Relaxed crystal structures

LaCu7O12 (Im-3), relaxed in HSE06:
{"group": "Im-3", "cell": {"a": 7.277}, "sites": [["La", "2a", 0, 0, 0], ["Cu", "6b", 0, 0.5, 0.5], ["Cu", "8c", 0.25, 0.25, 0.25], ["O", "24g", 0, 0.171, 0.3134]]}

La2Tc3O9 (P-3c1), relaxed in HSE06:
{"group": "P-3c1", "cell": {"a": 5.557, "c": 13.387}, "sites": [["La", "4d", "1/3", "2/3", 0.9104], ["Tc", "2b", 0, 0, 0], ["Tc", "4d", "1/3", "2/3", 0.1694], ["O", "6f", 0.5491, 0, 0.25], ["O", "12g", 0.8902, 0.6507, 0.9249]]}

La2Tc3O9 (P-3c1), relaxed in r2SCANh:
{"group": "P-3c1", "cell": {"a": 5.566, "c": 13.413}, "sites": [["La", "4d", "1/3", "2/3", 0.9102], ["Tc", "2b", 0, 0, 0], ["Tc", "4d", "1/3", "2/3", 0.1695], ["O", "6f", 0.5508, 0, 0.25], ["O", "12g", 0.8898, 0.6506, 0.9249]]}

LaOs3O9 (P-3c1), relaxed in HSE06:
{"group": "P-3c1", "cell": {"a": 5.384, "c": 13.213}, "sites": [["La", "2a", 0, 0, 0.25], ["Os", "2b", 0, 0, 0], ["Os", "4d", "1/3", "2/3", 0.161], ["O", "6f", 0.5496, 0, 0.25], ["O", "12g", 0.8868, 0.6778, 0.912]]}

La2Tc3O9 (Imma), relaxed in HSE06:
{"group": "Imma", "cell": {"a": 16.512, "b": 7.829, "c": 5.601}, "sites": [["La", "8i", 0.3402, 0.25, 0.0004], ["Tc", "4b", 0, 0, 0.5], ["Tc", "8f", 0.1638, 0, 0], ["O", "4e", 0, 0.25, 0.4593], ["O", "8i", 0.3244, 0.25, 0.4316], ["O", "8g", 0.25, 0.0414, 0.75], ["O", "16j", 0.091, 0.0229, 0.7292]]}

La2Re3O9 (P-3c1), relaxed in HSE06:
{"group": "P-3c1", "cell": {"a": 5.591, "c": 13.403}, "sites": [["La", "4d", "1/3", "2/3", 0.9092], ["Re", "2b", 0, 0, 0], ["Re", "4d", "1/3", "2/3", 0.1688], ["O", "6f", 0.5506, 0, 0.25], ["O", "12g", 0.8919, 0.65, 0.9252]]}

La2Re2O7 (Cmc21), relaxed in HSE06:
{"group": "Cmc2_1", "cell": {"a": 3.981, "b": 26.623, "c": 5.576}, "sites": [["La", "4a", 0, 0.2879, 0.315], ["La", "4a", 0, 0.4399, 0.7507], ["Re", "4a", 0.5, 0.3428, 0.7837], ["Re", "4a", 0.5, 0.4475, 0.2802], ["O", "4a", 0.5, 0.2836, 0.5676], ["O", "4a", 0.5, 0.294, 0.0526], ["O", "4a", 0, 0.3455, 0.7769], ["O", "4a", 0.5, 0.3911, 0.5055], ["O", "4a", 0.5, 0.4084, 0.9779], ["O", "4a", 0, 0.4528, 0.2839], ["O", "4a", 0.5, 0.4891, 0.5839]]}

LaOsO4 (Cmc21), relaxed in HSE06:
{"group": "Cmc2_1", "cell": {"a": 3.847, "b": 14.443, "c": 5.616}, "sites": [["La", "4a", 0, 0.338, 0.33], ["Os", "4a", 0.5, 0.4143, 0.7793], ["O", "4a", 0.5, 0.301, 0.5897], ["O", "4a", 0.5, 0.342, 0.0593], ["O", "4a", 0, 0.4144, 0.7676], ["O", "4a", 0.5, 0.4678, 0.4485]]}

La2Tc3O9 (Pmma), relaxed in HSE06:
{"group": "Pmma", "cell": {"a": 16.58, "b": 7.79, "c": 5.576}, "sites": [["La", "2e", 0.25, 0, 0.2517], ["La", "4i", 0.5814, 0, 0.2496], ["La", "2f", 0.25, 0.5, 0.2603], ["Tc", "4k", 0.25, 0.2562, 0.7502], ["Tc", "8l", 0.5808, 0.2611, 0.7488], ["O", "2e", 0.25, 0, 0.686], ["O", "4i", 0.5839, 0, 0.6847], ["O", "2f", 0.25, 0.5, 0.8211], ["O", "4j", 0.5913, 0.5, 0.8092], ["O", "8l", 0.3319, 0.2052, 0.0029], ["O", "4g", 0, 0.1968, 0], ["O", "8l", 0.328, 0.2736, 0.4831], ["O", "4h", 0, 0.2602, 0.5]]}

La2Tc3O9 (I23), relaxed in HSE06:
{"group": "I23", "cell": {"a": 9.054}, "sites": [["La", "8c", 0.1946, 0.1946, 0.1946], ["Tc", "12e", 0.3658, 0.5, 0], ["O", "12d", 0.326, 0, 0], ["O", "24f", 0.3391, 0.284, 0.9732]]}
